Relaxed structures: P21/c La2SiO5(10-1) on Fm-3m KF(100)

2 cells of La2SiO5(10-1) on 10 of KF(100), with [010] along [011]; the film is strained by −0.5% and −3.6% in the plane and +1.8% along its normal. The learned potential PET-MAD placed the film on the substrate, for up to three pairs of terminations. DFT then relaxed up to 6 Å on each side of the interface, with the rest of the substrate held and the rest of the film rigid, and the same atoms of each slab alone.

The strained slab of P21/c La2SiO5(10-1) alone (48 La, 120 O and 24 Si atoms), relaxed in r2SCAN+rVV10:
192
Lattice="7.4622 0 0 0 18.6555 0 0 0 32" pbc="T T F"
O 5.141 0.723 6.819
O 5.141 10.051 6.819
O 2.932 4.185 7.146
O 1.881 6.719 7.104
O 2.932 13.513 7.145
O 1.881 16.046 7.104
O 0.17 8.806 7.346
O 0.171 18.134 7.347
O 6.71 4.269 7.449
O 6.71 13.596 7.449
La 3.13 8.704 7.683
La 3.129 18.031 7.683
La 4.842 2.964 7.804
La 4.842 12.292 7.804
Si 6.284 0.176 7.863
Si 2.683 5.585 7.939
Si 6.283 9.504 7.863
Si 2.684 14.912 7.939
La 1.047 2.932 8.168
La 7.089 6.465 8.173
La 1.047 12.259 8.167
La 7.089 15.792 8.173
O 2.92 1.528 8.507
O 4.035 6.242 8.516
O 2.92 10.856 8.507
O 4.035 15.569 8.516
O 6.662 1.488 8.774
O 5.45 8.418 8.779
O 6.662 10.816 8.774
O 5.45 17.745 8.78
O 1.576 5.158 9.107
O 1.577 14.485 9.107
O 2.577 8.498 9.989
O 2.578 17.826 9.989
O 4.81 2.874 10.298
O 6.088 5.232 10.322
O 4.81 12.201 10.298
O 6.088 14.56 10.322
O 1.082 2.752 10.537
O 0.152 7.329 10.499
O 1.082 12.079 10.537
O 0.153 16.655 10.5
La 4.649 7.218 10.824
La 4.649 16.546 10.823
La 2.983 1.448 10.995
La 2.982 10.776 10.995
Si 1.474 8.005 11.104
Si 1.474 17.332 11.104
Si 5.212 4.175 11.199
Si 5.212 13.502 11.199
La 6.701 1.381 11.296
La 6.701 10.708 11.296
La 0.883 4.938 11.456
La 0.883 14.266 11.455
O 4.81 0.092 11.754
O 3.898 4.867 11.8
O 4.81 9.42 11.754
O 3.897 14.194 11.8
O 1.114 0.01 11.962
O 2.313 6.964 12.031
O 1.114 9.338 11.962
O 2.314 16.291 12.031
O 6.302 3.615 12.293
O 6.302 12.943 12.293
O 5.24 7.028 13.238
O 5.24 16.356 13.238
O 3.004 1.396 13.544
O 1.754 3.719 13.498
O 3.004 10.723 13.544
O 1.754 13.047 13.498
O 0.193 5.842 13.72
O 0.193 15.17 13.72
O 6.725 1.277 13.776
O 6.725 10.604 13.776
La 3.188 5.779 14.092
La 3.188 15.107 14.092
La 4.834 9.302 14.225
La 4.834 18.63 14.225
Si 6.348 6.529 14.338
Si 6.348 15.857 14.338
Si 2.617 2.7 14.43
Si 2.617 12.028 14.43
La 1.103 9.258 14.545
La 1.103 18.586 14.545
La 6.92 3.452 14.678
La 6.92 12.779 14.678
O 3.925 3.387 15.046
O 2.997 7.955 14.998
O 3.925 12.715 15.046
O 2.997 17.283 14.998
O 6.737 7.834 15.222
O 6.737 17.162 15.222
O 5.484 5.513 15.274
O 5.484 14.841 15.274
O 1.514 2.201 15.535
O 1.514 11.529 15.535
O 2.573 5.612 16.477
O 2.573 14.94 16.477
O 6.062 2.306 16.739
O 6.062 11.634 16.739
O 4.807 9.314 16.785
O 4.807 18.642 16.785
O 0.157 4.433 16.962
O 1.084 9.189 17.016
O 0.157 13.761 16.962
O 1.084 18.517 17.016
La 4.628 4.367 17.333
La 4.628 13.695 17.333
La 2.981 7.888 17.463
La 2.981 17.216 17.463
Si 1.466 5.117 17.58
Si 1.466 14.444 17.58
Si 5.196 1.289 17.672
Si 5.196 10.617 17.672
La 6.709 7.844 17.785
La 6.709 17.172 17.785
La 0.897 2.035 17.918
La 0.897 11.363 17.918
O 4.816 6.542 18.237
O 4.816 15.87 18.237
O 3.888 1.977 18.288
O 3.888 11.305 18.288
O 2.329 4.103 18.518
O 1.077 6.423 18.462
O 2.329 13.431 18.518
O 1.077 15.75 18.462
O 6.302 0.789 18.774
O 6.302 10.117 18.774
O 5.24 4.202 19.719
O 5.24 13.53 19.719
O 1.754 0.893 19.979
O 3.004 7.898 20.026
O 1.754 10.221 19.979
O 3.004 17.226 20.026
O 0.167 2.97 20.197
O 0.167 12.297 20.197
O 6.747 7.754 20.254
O 6.747 17.082 20.254
La 3.187 2.918 20.563
La 3.187 12.246 20.563
La 4.846 6.467 20.704
La 4.846 15.795 20.704
Si 6.332 3.671 20.817
Si 6.332 12.998 20.817
Si 2.61 9.197 20.905
Si 2.61 18.524 20.905
La 1.106 6.411 21.019
La 1.106 15.739 21.019
La 6.887 0.627 21.19
La 6.887 9.954 21.19
O 3.916 0.558 21.516
O 3.014 5.107 21.465
O 3.916 9.885 21.516
O 3.014 14.435 21.465
O 5.467 2.635 21.722
O 6.747 4.982 21.689
O 5.467 11.963 21.722
O 6.747 14.31 21.689
O 1.519 8.68 22.017
O 1.519 18.008 22.017
O 2.528 2.714 22.909
O 2.528 12.042 22.909
O 4.903 6.364 23.22
O 6.095 8.772 23.22
O 4.903 15.692 23.22
O 6.095 18.1 23.22
O 0.086 1.606 23.475
O 1.16 6.332 23.492
O 0.086 10.934 23.475
O 1.16 15.66 23.492
La 4.471 1.407 23.843
La 3.047 4.941 23.844
La 4.471 10.735 23.843
La 3.047 14.269 23.844
Si 1.418 2.277 24.069
Si 5.263 7.682 24.128
Si 1.418 11.605 24.069
Si 5.263 17.01 24.128
La 6.706 4.901 24.209
La 6.706 14.229 24.209
La 0.979 8.475 24.325
La 0.979 17.803 24.325
O 4.836 3.592 24.578
O 3.896 8.362 24.62
O 4.836 12.919 24.578
O 3.896 17.69 24.62
O 2.222 1.148 24.904
O 1.153 3.674 24.853
O 2.222 10.476 24.904
O 1.153 13.002 24.853
O 6.4 7.146 25.178
O 6.4 16.474 25.178
